Relaxed structures from a DFT study of interstitial H in amorphous In-Ga-Zn oxide (In:Ga:Zn = 1:3:2)

They can include metastable forms and reference structures, such as a clean host or a free molecule. Learned potentials proposed many of the starting structures, and made any amorphous part.

A periodic cell (Ga36HIn12O96Zn24, charge +1), relaxed in r2SCAN:
169
Lattice="12.7676 0 0 0 12.7676 0 0 0 12.7676" pbc="T T T"
In 2.956 2.401 0.012
Ga 2.48 5.892 0.009
O 8.812 6.354 0.165
O 11.307 0.337 0.378
O 3.579 4.427 0.36
Ga 7.236 7.365 0.44
Ga 8.893 3.999 0.505
O 5.707 6.291 0.598
In 12.38 4.333 0.679
O 4.301 9.022 0.746
O 7.251 9.355 0.752
O 0.486 8.504 0.946
Zn 9.422 0.302 1.015
O 6.528 0.907 1.146
Ga 2.394 9.158 1.093
Ga 8.849 10.217 1.077
Ga 11.745 9.514 1.152
Ga 12.55 1.352 1.254
O 9.003 2.153 1.314
O 11.597 6.338 1.25
O 10.034 8.822 1.334
O 6.782 3.902 1.403
O 2.519 7.252 1.423
Zn 2.469 12.283 1.603
O 1.225 5.183 1.749
Ga 5.458 12.326 1.662
Zn 4.391 7.034 1.921
Zn 5.675 9.553 1.938
Ga 7.305 2.266 2.038
Ga 0.56 6.942 2.023
O 2.571 2.592 2.124
O 11.925 2.861 2.14
In 9.637 6.699 2.196
O 9.46 4.545 2.28
O 0.828 0.352 2.365
O 7.527 7.078 2.399
O 2.266 10.494 2.375
O 9.05 11.502 2.425
Ga 2.69 4.339 2.584
Zn 6.328 5.292 2.627
O 4.048 0.086 2.705
O 11.887 10.286 2.805
O 4.24 5.316 3.036
O 5.995 11.128 2.952
Ga 10.548 3.407 3.244
O 5.238 8.242 3.319
Zn 2.033 1.567 3.676
In 0.792 11.325 3.665
O 0.255 7.608 3.758
Zn 10.415 11.363 3.811
O 7.093 2.055 3.855
Zn 11.364 8.6 3.936
Zn 7.626 11.024 3.929
Ga 6.87 7.641 4.127
O 10.005 7.222 4.165
O 10.115 1.904 4.26
O 1.894 4.717 4.282
Ga 4.107 12.044 4.392
O 6.646 5.799 4.507
O 11.423 4.417 4.578
O 7.812 9.177 4.58
Zn 3.499 5.834 4.749
O 2.269 12.556 4.707
Zn 5.402 1.87 4.806
O 2.95 7.677 4.803
O 11.939 12.21 4.753
Ga 8.461 1.399 4.876
Ga 4.379 8.783 4.897
O 3.561 2.378 5.035
Ga 0.409 4.023 5.019
O 8.656 12.281 5.006
O 0.682 2.173 5.171
Ga 1.257 8.17 5.205
O 10.669 9.897 5.204
O 3.782 10.431 5.264
O 5.474 0.01 5.434
Zn 10.078 5.697 5.403
O 0.998 10.022 5.504
In 11.621 1.255 5.646
O 8.716 4.359 5.937
O 5.726 7.995 5.854
Ga 6.949 4.8 5.995
In 9.191 8.759 6.073
O 5.788 3.323 6.309
Zn 2.344 1.168 6.373
Ga 3.871 3.474 6.527
O 3.46 5.282 6.627
Ga 2.352 11.012 6.566
In 11.932 10.953 6.566
O 8.398 1.588 6.72
O 0.455 4.622 6.831
O 9.845 7.016 6.884
O 1.013 7.416 6.875
Ga 8.774 12.211 6.888
O 3.363 12.438 7.142
O 10.589 12.587 7.169
Ga 1.82 5.823 7.308
O 0.798 12.172 7.34
Ga 5.213 12.358 7.317
O 11.265 2.361 7.383
Zn 9.312 3.29 7.434
O 8.868 10.316 7.512
O 6.481 5.707 7.576
Ga 5.809 7.429 7.56
Zn 6.734 2.038 7.655
O 7.16 12.174 7.746
O 2.858 2.575 7.754
O 5.262 10.515 7.922
Ga 12.087 3.849 8.004
O 11.762 9.527 8.033
O 2.368 9.88 8.114
Zn 0.743 8.778 8.315
O 7.084 8.461 8.438
Ga 7.089 10.38 8.381
O 5.338 1.108 8.471
O 10.452 4.606 8.521
O 4.31 7.656 8.594
Zn 10.843 0.898 8.82
Ga 4.021 9.494 8.84
O 7.648 3.311 8.903
In 10.079 6.677 8.871
O 1.909 5.77 9.126
Zn 10.234 10.028 9.075
Ga 1.199 12.31 9.129
Ga 6.914 5 9.27
In 3.763 1.833 9.546
O 12.634 3.805 9.814
Zn 3.796 6.105 9.765
O 8.225 6.148 9.826
O 12.668 0.868 9.899
O 10.132 11.884 9.925
O 2.833 12.684 9.865
O 9.578 8.447 9.976
O 9.973 2.1 10.099
Ga 7.798 7.968 10.092
O 5.363 4.99 10.239
O 7.447 10.557 10.236
O 0.381 11.114 10.237
Ga 0.525 5.612 10.288
H 12.432 7.79 10.341
O 0.557 8.212 10.255
Zn 10.638 3.885 10.425
O 11.556 6.378 10.413
Ga 8.21 2.41 10.481
O 4.431 9.861 10.614
Ga 0.638 2.344 10.739
O 2.378 2.771 10.738
O 7.548 0.742 10.837
Ga 8.496 11.941 10.812
O 3.246 6.861 11.434
Ga 0.589 9.672 11.381
In 11.65 12.139 11.373
O 6.588 8.046 11.459
In 3.441 11.528 11.507
O 4.871 2.315 11.617
O 7.771 3.668 11.756
Zn 4.535 8.163 11.765
Zn 6.283 10.123 11.764
Zn 6.024 0.856 12.007
O 0.88 5.346 12.01
Zn 10.599 6.394 12.149
O 11.795 10.213 12.234
In 5.612 4.343 12.289
O 10.55 4.291 12.295
O 2.106 10.097 12.26
O 0.478 2.433 12.606
O 8.967 11.571 12.555
O 5.357 11.734 12.586
O 2.777 0.318 12.718

A periodic cell (Ga36HIn12O96Zn24, charge +1), relaxed in HSE06:
169
Lattice="12.7676 0 0 0 12.7676 0 0 0 12.7676" pbc="T T T"
In 2.975 2.394 0.004
Ga 2.473 5.891 0.005
O 8.835 6.426 0.152
O 11.312 0.348 0.362
O 3.571 4.425 0.352
Ga 7.241 7.371 0.429
Ga 8.943 3.92 0.499
O 5.717 6.294 0.592
In 12.391 4.338 0.672
O 7.265 9.347 0.744
O 4.298 9.012 0.762
Zn 9.437 0.279 1.028
O 0.483 8.505 0.95
Ga 2.391 9.161 1.101
Ga 8.856 10.208 1.077
O 6.514 0.901 1.156
Ga 12.55 1.36 1.242
O 11.603 6.328 1.249
Ga 11.756 9.524 1.169
O 8.983 2.129 1.32
O 6.729 3.879 1.415
O 2.51 7.254 1.414
O 10.053 8.837 1.358
Zn 2.466 12.303 1.618
O 1.23 5.188 1.73
Ga 5.466 12.308 1.666
Zn 4.386 7.04 1.911
Zn 5.695 9.531 1.936
Ga 7.281 2.263 2.038
Ga 0.559 6.943 2.021
O 2.582 2.589 2.111
O 11.907 2.868 2.115
In 9.629 6.69 2.175
O 9.459 4.53 2.251
O 0.814 0.362 2.362
O 7.525 7.071 2.399
O 2.238 10.503 2.367
O 9.073 11.489 2.426
Ga 2.695 4.339 2.557
Zn 6.326 5.297 2.622
O 4.059 0.047 2.713
O 11.905 10.29 2.819
O 6.041 11.111 2.921
O 4.228 5.324 3.025
Ga 10.553 3.416 3.241
O 5.243 8.238 3.327
Zn 2.013 1.59 3.675
In 0.794 11.335 3.672
O 0.263 7.612 3.756
Zn 10.434 11.35 3.815
O 7.094 2.05 3.856
Zn 11.358 8.588 3.935
Zn 7.645 11.007 3.928
O 10.01 7.203 4.132
Ga 6.873 7.635 4.127
O 10.11 1.92 4.266
O 1.879 4.702 4.252
Ga 4.079 12.056 4.416
O 6.648 5.801 4.512
O 11.418 4.423 4.569
O 7.824 9.157 4.599
Zn 3.458 5.837 4.73
O 2.256 12.576 4.699
Zn 5.4 1.872 4.814
O 2.949 7.687 4.811
O 11.944 12.218 4.766
Ga 8.46 1.398 4.874
Ga 4.381 8.784 4.898
O 3.555 2.376 5.044
Ga 0.4 4.03 5.013
O 8.656 12.285 5.006
O 0.655 2.185 5.159
Ga 1.258 8.18 5.203
O 10.68 9.891 5.213
O 3.772 10.429 5.259
O 5.457 0.014 5.439
Zn 10.067 5.711 5.401
O 1.002 10.029 5.506
In 11.611 1.263 5.638
O 5.721 8.003 5.859
O 8.703 4.384 5.963
Ga 6.937 4.809 6.004
In 9.199 8.777 6.087
O 5.777 3.331 6.314
Zn 2.358 1.159 6.371
Ga 3.862 3.473 6.528
O 3.429 5.269 6.609
Ga 2.35 10.993 6.588
In 11.936 10.967 6.564
O 8.388 1.593 6.714
O 0.448 4.623 6.825
O 9.862 7.045 6.884
O 1.01 7.418 6.867
Ga 8.773 12.216 6.883
O 3.365 12.421 7.131
O 10.585 12.592 7.167
Ga 1.807 5.826 7.306
Ga 5.213 12.352 7.318
O 11.266 2.361 7.373
Zn 9.308 3.29 7.436
O 0.807 12.154 7.359
O 8.867 10.324 7.511
O 6.461 5.712 7.582
Ga 5.812 7.442 7.562
Zn 6.724 2.047 7.658
O 7.159 12.17 7.731
O 2.871 2.56 7.758
O 5.265 10.518 7.938
Ga 12.085 3.845 7.995
O 11.774 9.563 8.034
O 2.378 9.864 8.121
Zn 0.738 8.777 8.316
O 7.085 8.471 8.44
Ga 7.092 10.388 8.386
O 5.333 1.099 8.471
O 10.463 4.614 8.51
O 4.325 7.662 8.607
Zn 10.853 0.898 8.822
O 7.629 3.315 8.915
In 10.069 6.671 8.863
Ga 4.028 9.494 8.852
O 1.9 5.773 9.12
Zn 10.233 10.03 9.071
Ga 1.196 12.303 9.145
Ga 6.902 5.005 9.271
In 3.756 1.806 9.539
O 12.642 3.794 9.801
Zn 3.797 6.108 9.771
O 8.219 6.15 9.806
O 12.672 0.865 9.906
O 10.14 11.889 9.944
O 2.836 12.665 9.87
O 9.575 8.438 9.954
O 9.959 2.119 10.072
Ga 7.798 7.965 10.088
O 7.455 10.575 10.232
O 5.373 4.995 10.262
Ga 0.52 5.6 10.28
H 12.432 7.785 10.345
O 0.542 8.226 10.26
O 0.388 11.123 10.268
Zn 10.647 3.887 10.413
O 11.558 6.374 10.396
Ga 8.205 2.414 10.481
O 4.426 9.868 10.623
Ga 0.642 2.34 10.74
O 2.385 2.736 10.738
Ga 8.503 11.947 10.822
O 7.558 0.746 10.85
O 3.248 6.857 11.438
Ga 0.59 9.671 11.396
In 11.653 12.131 11.38
O 6.59 8.057 11.451
In 3.436 11.525 11.52
O 4.877 2.321 11.626
O 7.793 3.654 11.781
Zn 4.528 8.167 11.774
Zn 6.285 10.128 11.753
Zn 6.028 0.857 12.019
O 0.878 5.341 11.998
Zn 10.612 6.399 12.147
In 5.611 4.344 12.304
O 10.565 4.287 12.289
O 2.113 10.087 12.261
O 11.808 10.224 12.255
O 0.472 2.439 12.599
O 8.966 11.562 12.56
O 5.349 11.731 12.589
O 2.787 0.318 12.722

A periodic cell (Ga36HIn12O96Zn24, charge +1), relaxed in r2SCAN:
169
Lattice="12.7676 0 0 0 12.7676 0 0 0 12.7676" pbc="T T T"
O 8.795 6.393 0.177
O 3.572 4.423 0.34
O 11.331 0.309 0.447
Ga 8.933 3.941 0.506
O 5.66 6.335 0.541
Ga 7.215 7.372 0.46
In 12.4 4.354 0.589
O 4.28 9.081 0.701
O 0.456 8.509 0.847
O 7.212 9.346 0.82
Zn 9.409 0.284 1.026
Ga 2.388 9.18 1.073
Ga 11.707 9.513 1.071
Ga 8.807 10.208 1.128
O 6.577 0.862 1.155
Ga 12.572 1.393 1.265
O 9 2.138 1.337
O 11.583 6.338 1.255
O 6.704 3.879 1.419
O 2.504 7.287 1.409
O 10.012 8.825 1.362
Zn 2.446 12.272 1.591
Ga 5.429 12.336 1.641
O 1.249 5.191 1.67
Zn 4.366 7.009 1.906
Ga 7.286 2.264 2.038
Ga 0.555 6.948 1.962
Zn 5.61 9.568 1.957
O 2.575 2.581 2.096
O 11.94 2.91 2.113
In 9.617 6.679 2.193
O 9.426 4.531 2.288
O 0.83 0.366 2.375
O 7.488 7.014 2.411
O 2.257 10.49 2.381
Ga 2.688 4.33 2.536
O 9.015 11.507 2.456
O 4.025 0.117 2.684
Zn 6.309 5.247 2.669
O 11.88 10.322 2.716
O 4.229 5.312 3.021
O 5.908 11.149 2.989
Ga 10.564 3.417 3.227
O 5.174 8.231 3.312
Zn 2.068 1.555 3.657
O 0.282 7.636 3.694
In 0.772 11.328 3.658
Zn 11.402 8.626 3.831
Zn 10.406 11.369 3.802
O 7.084 2.074 3.861
Zn 7.576 11.084 3.932
Ga 6.803 7.631 4.099
O 1.876 4.714 4.22
O 10.032 7.222 4.16
O 10.137 1.914 4.256
Ga 4.127 12.01 4.345
O 7.78 9.183 4.441
O 6.591 5.798 4.537
O 11.434 4.419 4.566
Zn 3.465 5.809 4.736
O 2.278 12.528 4.702
Zn 5.399 1.863 4.821
O 11.917 12.194 4.767
Ga 8.474 1.455 4.869
O 2.94 7.655 4.859
Ga 4.357 8.769 4.921
O 3.565 2.391 5.027
Ga 0.422 4.01 5.006
O 8.646 12.321 4.998
O 0.703 2.157 5.146
Ga 1.236 8.163 5.192
O 10.695 9.87 5.158
O 3.775 10.426 5.263
Zn 10.103 5.642 5.426
O 5.464 12.763 5.427
O 0.966 10.013 5.484
In 11.646 1.247 5.647
In 9.201 8.62 5.812
O 8.699 4.303 5.9
O 5.756 8.043 5.858
Ga 6.95 4.796 6.011
Zn 2.351 1.179 6.341
O 5.782 3.321 6.332
Ga 3.864 3.482 6.533
Ga 2.329 11.028 6.528
O 3.434 5.279 6.621
In 11.891 10.92 6.587
O 8.383 1.585 6.732
O 0.49 4.59 6.802
O 9.775 6.984 6.85
O 0.946 7.403 6.849
Ga 8.755 12.326 6.873
O 3.336 12.449 7.144
O 10.56 12.547 7.226
Ga 1.795 5.83 7.326
O 8.812 10.208 7.32
O 0.76 12.135 7.332
Ga 5.188 12.34 7.298
O 11.295 2.333 7.371
Zn 9.348 3.301 7.447
O 6.494 5.725 7.58
Ga 5.809 7.443 7.563
Zn 6.718 2.084 7.689
O 2.876 2.55 7.749
O 7.174 12.094 7.717
H 9.541 9.939 7.905
O 5.22 10.521 7.94
Ga 12.144 3.829 8.015
O 11.681 9.493 8.073
O 2.336 9.892 8.082
Zn 0.724 8.751 8.308
O 10.493 4.641 8.396
Ga 7.031 10.365 8.419
O 5.369 1.057 8.478
O 7.056 8.478 8.485
O 4.288 7.655 8.563
In 10.113 6.704 8.836
Ga 3.97 9.482 8.841
Zn 10.9 0.913 8.854
O 7.655 3.339 8.917
O 1.866 5.804 9.134
Ga 1.2 12.208 9.118
Ga 6.932 5.036 9.284
In 3.754 1.748 9.516
Zn 3.762 6.094 9.746
Zn 10.849 9.949 9.749
O 12.633 3.715 9.773
O 8.255 6.184 9.817
O 12.726 0.796 9.947
O 2.827 12.594 9.855
O 9.616 8.488 9.958
O 10.236 11.865 10.038
O 10.028 2.188 10.059
Ga 7.841 7.997 10.109
O 5.377 5.034 10.247
O 0.657 8.153 10.193
O 7.468 10.579 10.241
O 0.305 10.984 10.17
Zn 10.766 4.011 10.391
O 11.429 6.222 10.426
Ga 0.56 6.296 10.367
Ga 8.281 2.445 10.484
O 4.417 9.824 10.612
Ga 0.664 2.373 10.697
O 2.426 2.7 10.732
O 7.641 0.754 10.84
Ga 8.56 11.929 10.833
O 3.226 6.875 11.421
Ga 0.603 9.531 11.362
In 11.796 12.198 11.441
O 6.628 8.088 11.471
In 3.46 11.491 11.52
O 4.914 2.299 11.638
O 7.778 3.657 11.787
Zn 4.576 8.113 11.774
Zn 6.292 10.127 11.774
O 0.853 5.458 11.941
Zn 6.1 0.861 11.996
Zn 10.544 6.394 12.136
O 11.71 10.132 12.094
In 5.612 4.34 12.284
O 10.541 4.267 12.312
O 2.024 10.171 12.283
O 0.49 2.436 12.583
O 8.923 11.548 12.599
O 5.377 11.741 12.57
O 2.785 0.295 12.709
In 2.989 2.375 12.761
Ga 2.463 5.879 12.755

A periodic cell (Ga36HIn12O96Zn24, charge +1), relaxed in HSE06:
169
Lattice="12.7676 0 0 0 12.7676 0 0 0 12.7676" pbc="T T T"
O 8.839 6.495 0.183
O 11.307 0.37 0.434
O 3.522 4.482 0.377
Ga 9.033 3.889 0.51
O 5.646 6.428 0.51
Ga 7.243 7.41 0.481
In 12.456 4.366 0.587
O 4.276 9.192 0.663
O 0.466 8.503 0.886
O 7.228 9.365 0.859
Zn 9.375 0.284 1.048
Ga 2.392 9.203 1.057
Ga 11.735 9.518 1.146
Ga 8.827 10.215 1.13
O 6.75 0.761 1.234
Ga 12.591 1.41 1.227
O 11.59 6.343 1.267
O 9.024 2.155 1.372
O 2.543 7.322 1.413
O 10.035 8.854 1.441
O 6.678 3.896 1.485
Zn 2.457 12.299 1.57
Ga 5.474 12.333 1.645
O 1.252 5.238 1.68
Zn 4.383 6.993 1.948
Ga 7.29 2.283 2.038
O 2.579 2.595 2.034
Ga 0.549 6.961 1.992
Zn 5.604 9.567 1.959
O 11.956 2.922 2.081
In 9.619 6.689 2.196
O 0.83 0.374 2.344
O 9.457 4.543 2.267
O 7.48 7.001 2.429
O 2.253 10.518 2.36
Ga 2.735 4.345 2.455
O 9.013 11.51 2.46
O 4.054 0.132 2.646
Zn 6.36 5.229 2.767
O 11.908 10.337 2.768
O 4.258 5.311 3.033
O 5.881 11.144 3.021
Ga 10.594 3.429 3.208
O 5.186 8.244 3.325
Zn 2.069 1.585 3.582
O 0.263 7.641 3.718
In 0.792 11.348 3.653
Zn 10.415 11.384 3.791
O 7.101 2.125 3.87
Zn 11.373 8.622 3.857
Zn 7.579 11.084 3.944
Ga 6.811 7.647 4.118
O 1.892 4.685 4.167
O 10.012 7.216 4.162
O 10.143 1.952 4.267
Ga 4.145 11.996 4.291
O 11.446 4.431 4.548
O 7.776 9.185 4.489
O 6.641 5.824 4.598
Zn 3.406 5.833 4.704
O 2.301 12.548 4.656
Zn 5.413 1.868 4.795
O 2.934 7.688 4.811
O 11.926 12.216 4.764
Ga 8.48 1.501 4.876
Ga 4.355 8.789 4.928
O 3.587 2.408 4.952
Ga 0.435 4.027 4.976
O 8.637 12.366 4.998
O 0.688 2.168 5.081
O 10.647 9.896 5.144
Ga 1.241 8.188 5.19
O 3.779 10.452 5.278
O 5.448 0.002 5.394
Zn 10.093 5.638 5.425
O 0.99 10.037 5.465
In 11.652 1.266 5.621
O 5.727 8.044 5.875
In 9.205 8.635 5.855
O 8.693 4.302 5.96
Ga 6.95 4.804 6.067
Zn 2.32 1.18 6.19
O 5.76 3.33 6.342
Ga 3.841 3.491 6.454
In 11.876 10.918 6.538
O 3.421 5.275 6.589
Ga 2.333 11.046 6.557
O 8.363 1.61 6.748
O 0.5 4.582 6.781
O 9.777 6.976 6.848
O 0.99 7.394 6.831
Ga 8.747 12.42 6.87
Ga 5.208 12.314 7.233
O 3.328 12.512 7.153
O 10.539 12.522 7.231
Ga 1.8 5.818 7.326
O 0.739 12.097 7.333
O 11.33 2.3 7.364
Zn 9.363 3.305 7.502
O 8.764 10.018 7.467
O 2.763 2.552 7.596
O 6.462 5.722 7.625
Ga 5.752 7.428 7.572
O 7.179 12.053 7.648
Zn 6.676 2.131 7.725
O 11.757 9.444 7.943
O 5.201 10.532 7.927
Ga 12.191 3.789 8.006
O 2.345 9.905 8.088
H 9.171 9.49 8.186
Zn 0.761 8.729 8.296
O 5.349 1.015 8.445
O 10.56 4.632 8.391
Ga 7.01 10.348 8.4
O 4.218 7.654 8.542
O 6.924 8.462 8.563
In 10.129 6.681 8.819
Zn 10.908 0.902 8.864
Ga 3.973 9.488 8.858
O 7.617 3.358 8.959
O 1.855 5.786 9.134
Ga 1.066 12.072 9.136
In 3.504 1.435 9.162
Ga 6.921 5.062 9.335
Zn 10.868 10.047 9.512
O 9.586 8.569 9.736
O 12.686 3.625 9.758
Zn 3.758 6.11 9.771
O 8.284 6.195 9.813
O 2.717 12.378 9.832
O 12.707 0.719 9.998
O 10.007 2.228 9.997
O 10.197 11.895 10.021
Ga 7.85 7.996 10.095
O 0.09 10.88 10.127
O 0.647 8.152 10.195
O 7.434 10.625 10.22
O 5.404 5.102 10.337
Zn 10.834 3.995 10.387
O 11.429 6.226 10.419
Ga 0.563 6.311 10.363
Ga 8.286 2.476 10.511
O 2.525 2.461 10.641
O 4.439 9.819 10.62
Ga 0.726 2.294 10.694
Ga 8.532 11.94 10.831
O 7.651 0.787 10.873
O 3.214 6.923 11.419
Ga 0.536 9.512 11.379
O 6.692 8.13 11.493
In 11.689 12.154 11.481
In 3.469 11.442 11.557
Zn 6.279 10.143 11.75
O 7.849 3.678 11.836
Zn 4.628 8.076 11.83
O 0.861 5.484 11.937
O 5.039 2.404 12.037
Zn 6.148 0.897 12.074
Zn 10.59 6.381 12.167
O 1.982 10.157 12.249
O 11.732 10.164 12.211
O 10.608 4.266 12.312
In 5.619 4.402 12.381
O 0.545 2.451 12.561
O 8.971 11.538 12.582
O 5.4 11.778 12.573
O 2.8 0.277 12.671
In 3.06 2.362 12.727
Ga 2.456 5.945 12.758

A periodic cell (Ga36HIn12O96Zn24, charge -1), relaxed in r2SCAN:
169
Lattice="12.7676 0 0 0 12.7676 0 0 0 12.7676" pbc="T T T"
Ga 2.409 5.875 0.024
O 8.827 6.531 0.063
O 3.556 4.412 0.309
O 11.309 0.372 0.354
Ga 9.058 3.824 0.465
Ga 7.214 7.392 0.466
In 12.336 4.467 0.578
O 5.715 6.287 0.651
O 4.289 9.079 0.761
O 7.222 9.38 0.772
O 0.482 8.465 0.992
Zn 9.444 0.254 1.065
O 6.634 0.81 1.127
Ga 2.373 9.159 1.114
Ga 8.846 10.197 1.081
Ga 12.558 1.422 1.194
Ga 11.76 9.489 1.194
O 10.044 8.827 1.321
O 9.011 2.103 1.373
O 6.506 3.771 1.492
O 2.538 7.287 1.499
O 1.327 5.172 1.607
O 11.699 6.247 1.583
Zn 2.432 12.303 1.594
Ga 5.459 12.319 1.639
Ga 7.279 2.233 2.041
Zn 4.396 7.027 1.953
Zn 5.659 9.564 1.973
O 2.603 2.562 2.097
O 11.937 2.927 2.069
In 9.704 6.693 2.074
Ga 0.613 6.91 2.124
O 9.393 4.517 2.224
O 0.778 0.374 2.345
O 7.586 7.061 2.386
O 2.236 10.518 2.378
O 9.061 11.466 2.447
Ga 2.719 4.314 2.528
O 4.038 0.091 2.653
Zn 6.321 5.252 2.653
O 11.867 10.237 2.872
O 4.219 5.313 3.035
O 5.959 11.152 2.99
Ga 10.545 3.388 3.172
O 5.27 8.241 3.345
Zn 2.012 1.573 3.631
In 0.775 11.335 3.663
O 7.107 1.955 3.846
O 0.334 7.637 3.837
Zn 7.614 11.066 3.949
Zn 10.372 11.27 3.89
Zn 11.384 8.529 3.998
O 10.041 7.171 4.105
Ga 6.937 7.635 4.11
O 10.151 1.862 4.198
O 1.836 4.778 4.172
Ga 4.127 12.057 4.346
O 11.39 4.37 4.545
O 6.577 5.827 4.495
O 7.849 9.204 4.534
Zn 3.45 5.838 4.725
O 2.28 12.586 4.678
Zn 5.444 1.947 4.836
O 11.918 12.176 4.767
Ga 8.502 1.481 4.92
O 3.004 7.707 4.89
Ga 4.44 8.807 4.936
O 3.599 2.472 5.03
Ga 0.398 4.054 4.964
O 8.705 12.294 5.016
O 0.714 2.2 5.102
Zn 9.868 5.549 5.18
O 3.788 10.458 5.249
Ga 1.313 8.219 5.266
O 10.676 9.779 5.344
O 5.449 0.053 5.416
O 1.004 10.062 5.532
In 11.668 1.263 5.582
O 8.653 4.012 5.686
O 5.794 8.081 5.909
Ga 7.143 5.026 6.048
In 9.086 8.615 6.119
Zn 2.467 1.268 6.307
O 5.855 3.396 6.305
O 8.592 6.573 6.409
Ga 3.975 3.56 6.545
O 3.421 5.326 6.61
In 11.929 10.972 6.584
Ga 2.358 11.063 6.568
O 8.423 1.527 6.782
O 0.482 4.632 6.765
O 0.998 7.455 6.917
Ga 8.803 12.199 6.899
O 3.359 12.498 7.131
O 10.61 12.55 7.221
O 11.366 2.303 7.327
Ga 1.794 5.829 7.347
Ga 5.222 12.381 7.289
Zn 9.361 3.218 7.352
O 0.785 12.109 7.379
Zn 6.726 2.143 7.64
O 6.311 5.664 7.643
Ga 5.794 7.43 7.586
O 8.893 10.27 7.592
O 2.953 2.622 7.742
O 7.151 12.128 7.66
H 11.384 8.692 7.755
O 5.242 10.544 7.928
Ga 12.118 3.848 7.951
O 11.796 9.504 8.148
O 2.408 9.912 8.101
O 10.431 4.62 8.19
In 9.997 6.689 8.279
Zn 0.934 8.706 8.45
Ga 7.07 10.402 8.395
O 5.392 1.099 8.469
O 7.037 8.493 8.505
O 4.29 7.67 8.621
Zn 10.891 0.955 8.83
O 7.596 3.364 8.945
Ga 4.039 9.508 8.859
O 1.835 5.853 9.157
Zn 10.094 9.969 9.235
Ga 1.192 12.281 9.166
Ga 6.891 5.048 9.314
In 3.782 1.787 9.523
O 12.601 3.763 9.712
O 8.293 6.197 9.732
Zn 3.731 6.115 9.81
O 2.854 12.626 9.845
O 12.684 0.823 9.943
O 10.009 2.291 9.959
O 10.146 11.879 9.967
Ga 7.757 7.964 10.118
O 11.308 6.181 10.246
O 7.378 10.675 10.24
O 0.365 11.022 10.207
Zn 10.729 4.166 10.333
O 5.37 5.071 10.331
Ga 0.425 6.273 10.342
O 0.623 8.138 10.265
O 9.455 8.599 10.443
Ga 8.281 2.491 10.474
O 4.417 9.86 10.634
Ga 0.606 2.423 10.679
O 2.382 2.716 10.681
Ga 8.51 11.975 10.846
O 7.637 0.814 10.871
Zn 10.034 6.951 11.439
Ga 0.566 9.566 11.374
In 11.699 12.114 11.387
O 3.217 6.88 11.491
O 6.53 8.053 11.478
In 3.41 11.504 11.53
O 4.869 2.283 11.608
O 7.78 3.646 11.849
Zn 4.511 8.169 11.802
Zn 6.269 10.133 11.767
O 0.808 5.484 11.916
Zn 6.071 0.872 11.998
O 10.579 4.135 12.269
In 5.597 4.324 12.342
O 2.064 10.08 12.275
O 11.831 10.211 12.282
O 0.52 2.489 12.567
O 8.963 11.561 12.58
O 5.334 11.752 12.569
O 2.702 0.306 12.691
In 2.917 2.393 12.725
